Relaxed structures from a DFT study of As on Al's site in AlAs (F-43m)

They can include metastable forms, forms that only their symmetry keeps from distorting, and reference structures, such as a clean host or a free molecule. Many lattices were held, and may come from another functional. Learned potentials proposed many of the starting structures, and made any amorphous part.

A supercell with the defect (107 Al and 109 As atoms, charge +2), relaxed in r2SCAN:
216
Lattice="0 0 17.0359 0 17.0361 0 -17.0361 0 0" pbc="T T T"
Al -11.359 0.002 0.006
Al -8.517 2.834 0.001
Al -11.333 5.677 0.001
Al -5.703 5.678 0
Al -8.518 8.523 0
Al -5.677 11.356 0.005
Al 0 11.381 0
Al -14.192 14.196 0
Al -8.518 14.197 0.002
Al -2.844 14.197 0.001
Al 0.001 17.011 0
Al -14.167 2.81 0.064
Al -2.869 8.547 0.06
As -15.613 1.394 1.423
As -9.934 1.416 1.419
As -4.246 1.432 1.426
As -1.43 4.245 1.434
As -12.752 4.255 1.425
As -7.103 4.257 1.422
As -15.604 7.109 1.433
As -9.932 7.1 1.421
As -4.285 7.102 1.422
As -12.791 9.925 1.425
As -7.102 9.94 1.418
As -1.422 9.96 1.421
As -15.615 12.782 1.421
As -9.941 12.773 1.419
As -4.262 12.78 1.42
As -12.774 15.613 1.42
As -7.095 15.621 1.417
As -1.42 15.612 1.42
Al -5.686 2.84 2.838
Al -8.518 5.678 2.845
Al -11.35 8.516 2.838
Al -14.198 11.364 2.838
Al -8.52 11.361 2.841
Al -11.353 14.194 2.842
Al -5.682 14.199 2.841
Al 0 14.196 2.844
Al -8.515 17.032 2.842
Al -2.838 17.028 2.838
Al -16.973 2.81 2.868
Al -11.338 2.823 2.855
Al -14.168 5.616 2.869
Al -2.867 5.739 2.867
Al -5.696 8.533 2.855
Al -0.06 8.545 2.868
Al -2.854 11.375 2.854
Al -14.18 17.017 2.856
As -1.426 1.432 4.246
As -4.246 4.253 4.246
As -12.789 7.104 4.247
As -15.611 9.925 4.245
As -12.773 1.416 4.263
As -7.096 1.42 4.258
As -15.611 4.255 4.284
As -9.936 4.259 4.262
As -7.1 7.097 4.262
As -1.422 7.101 4.285
As -9.94 9.937 4.258
As -4.262 9.943 4.262
As -12.778 12.775 4.258
As -7.098 12.778 4.259
As -1.42 12.779 4.261
As -15.617 15.613 4.262
As -9.936 15.615 4.259
As -4.258 15.617 4.258
Al -17.03 0.002 5.677
Al -5.679 -0.001 5.679
Al -14.181 2.823 5.698
Al -8.515 2.837 5.682
Al -2.837 2.841 5.687
Al -11.359 5.673 5.677
Al -5.676 5.683 5.676
Al 0.001 5.677 5.703
Al -14.198 8.516 5.686
Al -8.52 8.52 5.682
Al -2.855 8.533 5.697
Al -11.356 11.358 5.68
Al -5.684 11.363 5.684
Al -0.004 11.355 5.676
Al -14.195 14.194 5.683
Al -8.517 14.196 5.681
Al -2.84 14.199 5.682
Al -11.351 17.03 5.685
As -15.617 1.416 7.102
As -9.935 1.42 7.101
As -4.258 1.421 7.097
As -12.774 4.259 7.1
As -7.094 4.26 7.094
As -1.421 4.257 7.104
As -15.615 7.1 7.104
As -9.941 7.099 7.095
As -4.262 7.098 7.1
As -12.778 9.937 7.096
As -7.101 9.938 7.1
As -1.418 9.94 7.101
As -15.617 12.773 7.095
As -9.938 12.777 7.098
As -4.259 12.778 7.097
As -12.777 15.615 7.1
As -7.098 15.618 7.098
As -1.418 15.621 7.095
Al -11.354 2.837 8.521
Al -5.682 2.838 8.516
Al 0 2.834 8.519
Al -14.192 5.678 8.518
Al -8.518 5.677 8.518
Al -2.844 5.678 8.518
Al -11.354 8.52 8.516
Al -5.682 8.52 8.519
Al 0 8.523 8.518
Al -14.195 11.361 8.517
Al -8.518 11.359 8.518
Al -2.841 11.361 8.519
Al -11.356 14.196 8.519
Al -5.68 14.196 8.518
Al 0.002 14.197 8.518
Al -14.195 17.032 8.521
Al -8.518 17.034 8.519
Al -2.841 17.033 8.516
As -12.778 1.421 9.94
As -7.101 1.42 9.936
As -1.419 1.416 9.935
As -15.615 4.257 9.933
As -9.942 4.26 9.942
As -4.262 4.26 9.936
As -12.774 7.097 9.936
As -7.096 7.1 9.94
As -1.421 7.101 9.931
As -15.618 9.94 9.934
As -9.936 9.938 9.935
As -4.259 9.938 9.938
As -12.777 12.778 9.938
As -7.098 12.777 9.938
As -1.42 12.774 9.94
As -15.619 15.621 9.941
As -9.938 15.618 9.938
As -4.259 15.616 9.936
Al -2.853 2.824 11.34
Al 0 5.678 11.333
Al -14.181 8.533 11.34
Al -2.839 8.517 11.349
Al -11.357 -0.001 11.358
Al -0.004 0.002 11.36
Al -14.198 2.84 11.35
Al -8.52 2.838 11.355
Al -11.36 5.682 11.36
Al -5.677 5.674 11.359
Al -8.517 8.52 11.354
Al -17.031 11.356 11.359
Al -11.352 11.362 11.352
Al -5.68 11.359 11.356
Al -14.195 14.199 11.354
Al -8.518 14.196 11.356
Al -2.841 14.196 11.354
Al -5.684 17.031 11.352
As -15.611 1.432 12.79
As -9.94 1.421 12.778
As -4.263 1.417 12.773
As -12.79 4.253 12.79
As -7.1 4.26 12.774
As -1.424 4.257 12.753
As -15.614 7.101 12.751
As -9.936 7.097 12.774
As -4.249 7.106 12.787
As -12.774 9.943 12.774
As -7.098 9.938 12.777
As -1.427 9.927 12.789
As -15.616 12.78 12.774
As -9.939 12.778 12.777
As -4.259 12.777 12.777
As -12.778 15.617 12.778
As -7.1 15.616 12.777
As -1.419 15.614 12.774
Al -11.349 2.841 14.199
Al -5.696 2.824 14.182
Al -0.06 2.811 14.169
Al -2.869 5.62 14.167
Al -14.169 5.739 14.169
Al -8.518 5.678 14.192
Al -16.976 8.547 14.167
Al -11.34 8.533 14.182
Al -5.687 8.517 14.197
Al -14.182 11.375 14.183
Al -8.517 11.361 14.195
Al -2.838 11.366 14.198
Al -11.354 14.199 14.196
Al -5.682 14.196 14.195
Al 0.001 14.197 14.192
Al -14.198 17.028 14.198
Al -8.52 17.033 14.196
Al -2.854 17.019 14.182
As -12.79 1.432 15.61
As -7.101 1.416 15.617
As -1.422 1.395 15.614
As -15.602 4.244 15.606
As -9.933 4.257 15.615
As -4.283 4.257 15.612
As -12.751 7.101 15.614
As -7.105 7.101 15.615
As -1.436 7.115 15.6
As -9.935 9.94 15.618
As -4.248 9.927 15.609
As -15.615 9.96 15.614
As -12.775 12.779 15.616
As -7.095 12.774 15.616
As -1.421 12.783 15.615
As -15.616 15.612 15.616
As -9.941 15.621 15.618
As -4.262 15.614 15.617
Al -5.676 0.002 17.032
Al -2.867 2.812 16.976
As -0.002 5.682 17.034
Al -14.169 8.545 16.976
Al -11.36 11.355 17.032
